Relaxed surfaces of LaCo2Ge2 (I4/mmm)

Miller indices refer to the conventional cell with roughly a = 4.1 Å, c = 10.2 Å. A slab's termination, or an adsorbate's site, needn't be the most stable one. Unless it was free, the lattice is the bulk crystal's, which may come from another functional.

A (112) slab (12 Co, 12 Ge and 6 La atoms), relaxed in r2SCAN:
30
Lattice="5.9276 0 0 0 5.8249 0 0 0 29.5775" pbc="T T F"
Ge 0 2.581 7.78
La 2.964 1.415 8.43
Co 1.283 4.288 8.764
Co 4.645 4.288 8.764
Ge 0 0.387 9.156
Ge 2.964 4.045 10.355
Co 1.482 5.792 10.986
Co 4.446 5.792 10.986
La 0 2.816 11.073
Ge 2.964 1.643 11.694
Ge 0 5.541 12.812
Co 1.485 1.403 13.533
Co 4.442 1.403 13.533
La 2.964 4.317 13.525
Ge 0 3.101 14.232
Ge 2.964 1.128 15.343
Co 1.479 2.826 16.042
Co 4.449 2.826 16.042
La 0 5.737 16.051
Ge 2.964 4.513 16.763
Ge 0 2.587 17.881
La 2.964 1.413 18.502
Co 1.481 4.263 18.589
Co 4.446 4.263 18.589
Ge 0 0.185 19.221
Ge 2.964 3.844 20.418
Co 1.681 5.768 20.812
Co 4.247 5.768 20.812
La 0 2.814 21.143
Ge 2.964 1.649 21.796

A (100) slab (24 Co, 24 Ge and 12 La atoms), relaxed in r2SCAN:
60
Lattice="8.2823 0 0 0 10.1123 0 0 0 25.9898" pbc="T T F"
Ge 0.072 3.495 7.681
Ge 4.213 3.495 7.681
Ge 0.072 6.617 7.681
Ge 4.213 6.617 7.681
La 0.103 0 7.891
La 4.244 0 7.891
Co 2.147 2.554 8.088
Co 6.288 2.554 8.088
Co 2.147 7.559 8.088
Co 6.288 7.559 8.088
La 2.132 5.056 9.699
La 6.273 5.056 9.699
Co 0.032 2.455 9.851
Co 4.173 2.455 9.851
Co 0.032 7.658 9.851
Co 4.173 7.658 9.851
Ge 2.119 1.306 10.006
Ge 6.26 1.306 10.006
Ge 2.119 8.806 10.006
Ge 6.26 8.806 10.006
Ge 0.108 3.648 11.904
Ge 4.249 3.648 11.904
Ge 0.108 6.465 11.904
Ge 4.249 6.465 11.904
Co 2.178 2.533 11.995
Co 6.319 2.533 11.995
Co 2.178 7.579 11.995
Co 6.319 7.579 11.995
La 0.096 0 12.066
La 4.237 0 12.066
La 2.228 5.056 13.924
La 6.369 5.056 13.924
Co 0.146 2.523 13.995
Co 4.287 2.523 13.995
Co 0.146 7.589 13.995
Co 4.287 7.589 13.995
Ge 2.216 1.409 14.085
Ge 6.357 1.409 14.085
Ge 2.216 8.704 14.085
Ge 6.357 8.704 14.085
Ge 0.204 3.75 15.983
Ge 4.346 3.75 15.983
Ge 0.204 6.362 15.983
Ge 4.346 6.362 15.983
Co 2.292 2.602 16.138
Co 6.433 2.602 16.138
Co 2.292 7.511 16.138
Co 6.433 7.511 16.138
La 0.192 0 16.291
La 4.333 0 16.291
Co 0.176 2.503 17.902
Co 4.318 2.503 17.902
Co 0.176 7.61 17.902
Co 4.318 7.61 17.902
La 2.221 5.056 18.099
La 6.362 5.056 18.099
Ge 2.252 1.561 18.309
Ge 6.393 1.561 18.309
Ge 2.252 8.551 18.309
Ge 6.393 8.551 18.309

A (102) slab (28 Co, 28 Ge and 14 La atoms), relaxed in r2SCAN:
70
Lattice="8.2823 0 0 0.2024 13.0696 0 0 0 26.6857" pbc="T T F"
Ge 4.033 5.143 7.824
Ge 8.174 5.143 7.824
La 1.984 2.741 8.595
La 6.125 2.741 8.595
Co 1.965 5.538 8.704
Co 6.106 5.538 8.704
Co 2.157 12.357 8.913
Co 6.299 12.357 8.913
Ge 4.022 0.322 9.182
Ge 8.164 0.322 9.182
Ge 2.116 10.127 9.433
Ge 6.257 10.127 9.433
La 4.114 7.816 9.998
La 8.256 7.816 9.998
Co 4.212 11.135 10.096
Co 8.353 11.135 10.096
Co 4.089 4.582 10.17
Co 8.23 4.582 10.17
Ge 4.031 2.349 11.022
Ge 8.172 2.349 11.022
Ge 2.011 5.42 10.984
Ge 6.152 5.42 10.984
Co 2.065 9.752 11.734
Co 6.206 9.752 11.734
Co 1.962 3.207 11.778
Co 6.104 3.207 11.778
La 2.111 13.034 11.753
La 6.253 13.034 11.753
Ge 4.138 10.624 12.415
Ge 8.279 10.624 12.415
Ge 1.996 7.575 12.57
Ge 6.137 7.575 12.57
La 4.04 5.201 13.343
La 8.181 5.201 13.343
Co 4.066 8.444 13.323
Co 8.207 8.444 13.323
Co 4.014 1.959 13.363
Co 8.156 1.959 13.363
Ge 1.943 2.828 14.116
Ge 6.084 2.828 14.116
Ge 4.145 12.848 14.271
Ge 8.286 12.848 14.271
Co 1.976 7.196 14.907
Co 6.117 7.196 14.907
La 2.03 10.439 14.933
La 6.171 10.439 14.933
Co 1.874 0.651 14.952
Co 6.015 0.651 14.952
Ge 1.928 4.982 15.702
Ge 6.069 4.982 15.702
Ge 4.049 8.054 15.664
Ge 8.19 8.054 15.664
Co 3.991 5.821 16.516
Co 8.132 5.821 16.516
Co 4.071 12.337 16.589
Co 8.212 12.337 16.589
La 3.966 2.587 16.687
La 8.107 2.587 16.687
Ge 1.823 0.276 17.253
Ge 5.964 0.276 17.253
Ge 4.058 10.081 17.504
Ge 8.199 10.081 17.504
Co 1.984 11.115 17.772
Co 6.125 11.115 17.772
Co 1.974 4.865 17.982
Co 6.115 4.865 17.982
La 1.955 7.662 18.091
La 6.096 7.662 18.091
Ge 4.047 5.26 18.862
Ge 8.188 5.26 18.862

A (101) slab (12 Co, 12 Ge and 6 La atoms), relaxed in r2SCAN:
30
Lattice="5.8249 0 0 2.8722 7.7684 0 0 0 26.0771" pbc="T T F"
Ge 1.374 1.924 7.76
Ge 2.81 5.808 7.76
Co 2.645 3.66 8.499
Co 4.081 7.544 8.499
La 4.37 0.732 9.015
La 5.806 4.616 9.015
Co 1.502 1.809 10.156
Co 2.938 5.693 10.156
Ge 3.214 3.385 10.697
Ge 4.65 7.269 10.697
Ge 5.583 2.527 11.575
Ge 7.019 6.411 11.575
Co 5.856 0.229 12.141
Co 7.293 4.113 12.141
La 2.953 1.278 13.039
La 4.389 5.162 13.039
Co 5.874 2.327 13.936
Co 7.31 6.211 13.936
Ge 0.323 0.029 14.502
Ge 1.759 3.913 14.502
Ge 4.128 3.055 15.38
Ge 5.564 6.939 15.38
Co 4.403 0.746 15.921
Co 5.839 4.631 15.921
La 1.535 1.823 17.063
La 2.971 5.708 17.063
Co 4.696 2.779 17.579
Co 6.132 6.664 17.579
Ge 4.532 0.631 18.317
Ge 5.968 4.516 18.317

A (213) slab (28 Co, 28 Ge and 14 La atoms), relaxed in r2SCAN:
70
Lattice="5.8249 0 0 2.8722 18.4782 0 0 0 27.7203" pbc="T T F"
Ge 5.799 16.397 8.025
Co 7.149 18.314 8.016
La 1.621 0.866 8.195
Ge 6.201 3.78 8.39
Co 4.481 2.208 8.842
Co 5.567 14.668 9.552
La 2.964 15.756 9.646
Ge 2.611 3.423 9.696
Co 4.51 4.752 9.651
Ge 4.396 12.7 9.674
La 1.566 6.501 9.8
Ge 6.192 9.521 9.961
Ge 4.761 0.315 10.197
Co 5.887 17.183 10.275
Co 4.519 8.058 10.545
Co 4.469 10.745 10.962
Co 2.986 1.551 11.121
Ge 2.649 9.228 11.222
La 7.364 12.23 11.236
Ge 4.174 18.416 11.349
La 5.958 2.974 11.561
Ge 4.718 6.008 11.594
Ge 6.16 15.317 11.663
Co 4.459 13.668 11.827
Co 2.995 4.384 11.853
Co 2.974 7.285 12.608
Co 4.423 16.522 12.696
Ge 2.73 14.895 12.838
Ge 1.335 5.639 12.939
La 5.939 8.677 13.076
Ge 4.698 11.711 13.104
La 7.341 17.938 13.123
Ge 3.237 2.475 13.279
Co 2.989 10.098 13.394
Co 1.545 0.853 13.541
Co 3.005 12.974 14.179
Co 1.561 3.729 14.326
Ge 7.138 11.352 14.44
Ge 5.677 2.116 14.615
La 4.435 5.15 14.644
La 5.906 14.367 14.597
Ge 3.215 8.188 14.78
Ge 4.692 17.41 14.882
Co 2.999 15.783 15.024
Co 1.576 6.542 15.112
Co 0.091 0.159 15.893
Co 1.555 9.442 15.867
Ge 5.657 7.819 16.126
Ge 7.087 16.988 16.056
La 4.416 10.853 16.158
Ge 3.248 13.888 16.37
La 3.01 1.597 16.484
Ge 1.901 4.598 16.497
Co 7.389 12.276 16.598
Co 5.906 3.082 16.757
Co 5.856 5.769 17.175
Co 7.36 15.122 17.444
Ge 5.614 13.511 17.523
Ge 4.182 4.305 17.759
La 2.983 7.326 17.92
Ge 5.979 1.126 18.045
Ge 1.938 10.404 18.023
Co 5.864 9.075 18.069
La 4.459 16.548 18.074
Co 7.679 17.637 18.168
Co 5.893 11.618 18.878
Ge 4.173 10.047 19.33
La 2.928 12.961 19.524
Co 6.098 13.992 19.703
Ge 7.448 15.907 19.695

A (314) slab (20 Co, 20 Ge and 10 La atoms), relaxed in r2SCAN:
50
Lattice="5.8249 0 0 2.8722 12.8747 0 0 0 27.1987" pbc="T T F"
Ge 5.807 9.819 7.834
Co 7.131 11.747 8.08
La 4.507 12.74 8.385
Ge 6.145 2.713 8.901
Ge 4.403 5.923 9.036
Co 5.565 7.906 9.14
Co 4.482 1.108 9.181
La 2.957 8.987 9.376
Co 4.465 3.807 10.073
Ge 2.672 2.263 10.152
Co 5.883 10.32 10.164
Ge 7.621 11.951 10.295
La 1.547 5.263 10.529
Co 2.969 0.201 11.345
Co 4.46 6.632 11.283
Ge 6.158 8.293 11.32
Ge 4.172 11.426 11.386
La 5.929 1.555 11.931
Ge 4.695 4.532 12.322
Co 2.991 2.885 12.42
Ge 2.728 7.73 12.433
Co 4.419 9.371 12.485
La 7.341 10.72 13.083
Co 2.999 5.655 13.533
Ge 3.243 0.819 13.603
Ge 1.307 4.015 13.595
Co 4.423 12.054 13.665
La 5.906 6.989 14.115
Co 3.003 8.338 14.714
Co 1.559 1.949 14.778
Ge 4.694 9.979 14.765
Ge 5.68 0.302 14.877
La 4.446 3.279 15.268
Ge 3.25 6.283 15.812
Co 1.581 4.633 15.853
Ge 7.088 9.416 15.879
Co 2.962 11.076 15.916
La 5.875 12.446 16.669
Ge 5.626 5.758 16.904
Ge 1.878 2.571 17.046
Co 7.364 7.389 17.034
Co 5.91 1.027 17.125
La 4.466 8.722 17.824
Co 5.893 3.726 18.018
Co 7.682 9.803 18.058
Ge 3.02 11.785 18.163
Ge 4.23 2.121 18.297
La 2.913 4.969 18.814
Co 6.116 5.963 19.119
Ge 7.442 7.889 19.365

A (105) slab (24 Co, 24 Ge and 12 La atoms), relaxed in r2SCAN with the first 24 atoms held:
60
Lattice="8.2823 0 0 -1.8176 11.5188 0 0 0 26.1988" pbc="T T F"
Ge 0 1.607 11.11
Ge 4.141 1.607 11.11
La 2.121 4.079 11.454
La 6.262 4.079 11.454
Ge 0.101 6.551 11.799
Ge 4.242 6.551 11.799
Co 0.152 8.909 11.909
Co 4.293 8.909 11.909
Co 2.172 7.049 12.817
Co 6.313 7.049 12.817
Ge 2.222 9.406 12.927
Ge 6.364 9.406 12.927
La 2.02 0.359 13.272
La 6.161 0.359 13.272
Ge 0 2.832 13.616
Ge 4.141 2.832 13.616
Co 0.051 5.189 13.726
Co 4.192 5.189 13.726
Co 2.071 3.329 14.635
Co 6.212 3.329 14.635
Ge 2.121 5.687 14.744
Ge 6.262 5.687 14.744
La 0.101 8.159 15.089
La 4.242 8.159 15.089
La 0.004 0.149 8.098
La 4.145 0.149 8.098
Ge 2.129 2.352 8.1
Ge 6.271 2.352 8.1
Co 2.167 4.596 8.589
Co 6.309 4.596 8.589
Co 0.089 3.014 9.156
Co 4.23 3.014 9.156
Ge 0.099 5.465 9.235
Ge 4.24 5.465 9.235
La 2.205 7.826 9.781
La 6.346 7.826 9.781
Ge 0.199 10.203 9.892
Ge 4.341 10.203 9.892
Co 2.067 1.066 10.096
Co 6.208 1.066 10.096
Co 2.27 10.746 10.975
Co 6.411 10.746 10.975
Ge 2.211 10.64 15.43
Ge 6.352 10.64 15.43
Co -0.051 1.465 15.541
Co 4.09 1.465 15.541
Co 0.138 11.163 16.396
Co 4.279 11.163 16.396
Ge 2.03 1.976 16.575
Ge 6.171 1.976 16.575
La 0.024 4.373 16.786
La 4.165 4.373 16.786
Ge 2.131 6.783 17.289
Ge 6.272 6.783 17.289
Co 2.129 9.237 17.333
Co 6.27 9.237 17.333
Co 0.055 7.612 17.965
Co 4.196 7.612 17.965
Ge 0.06 9.863 18.277
Ge 4.201 9.863 18.277

A (211) slab (24 Co, 24 Ge and 12 La atoms), relaxed in r2SCAN:
60
Lattice="8.3106 0 0 -1.9244 11.5626 0 0 0 26.4651" pbc="T T F"
La 3.525 9.388 7.98
Ge 6.51 0.755 8.501
Co 1.154 5.205 8.525
Ge 5.357 6.659 8.456
Co 0.374 10.819 8.542
Ge 7.148 4.648 8.874
Ge 6.321 10.379 8.967
Co 4.283 0.585 9.283
Co 3.177 6.609 9.271
La 1.118 1.808 9.453
La 0.038 7.591 9.487
Co 6.34 2.611 9.943
Co 5.364 8.452 10.071
Ge 2.442 4.661 10.345
Ge 1.52 10.33 10.468
Ge 4.099 2.467 10.7
Co 0.118 4.539 10.915
Ge 3.12 8.285 10.873
Co -0.798 10.286 11.01
La 5.355 5.443 11.393
La 4.447 11.212 11.485
Co 3.217 0.615 11.885
Co 2.243 6.391 11.929
Ge 7.549 2.632 12.002
Ge 6.606 8.403 12.11
Ge 0.968 0.48 12.549
Ge -0.019 6.269 12.527
Co 5.297 2.453 12.76
Co 4.374 8.236 12.865
La 2.228 3.41 13.153
La 1.239 9.188 13.313
Co 7.404 4.362 13.601
Co 6.481 10.146 13.706
Ge 4.424 0.556 13.916
Ge 3.486 6.33 13.938
Ge 5.172 4.195 14.356
Co 1.224 6.207 14.537
Ge 4.229 9.966 14.464
Co 2.175 0.421 14.581
La 7.331 1.386 14.981
La 6.422 7.155 15.073
Co 4.265 2.312 15.456
Ge 0.347 4.314 15.592
Co 3.349 8.059 15.55
Ge -0.631 10.132 15.766
Ge 1.947 2.269 15.997
Ge 1.025 7.937 16.121
Co 6.413 4.146 16.395
Co 5.438 9.988 16.522
La 3.428 5.009 16.978
La 2.35 10.789 17.013
Co 1.109 0.451 17.182
Co 0.29 5.989 17.195
Ge 5.457 2.219 17.499
Ge 4.63 7.951 17.591
Co 3.093 1.779 17.923
Co 2.314 7.395 17.941
Ge 7.193 0.28 17.965
Ge 6.42 5.94 18.01
La -0.058 3.21 18.486
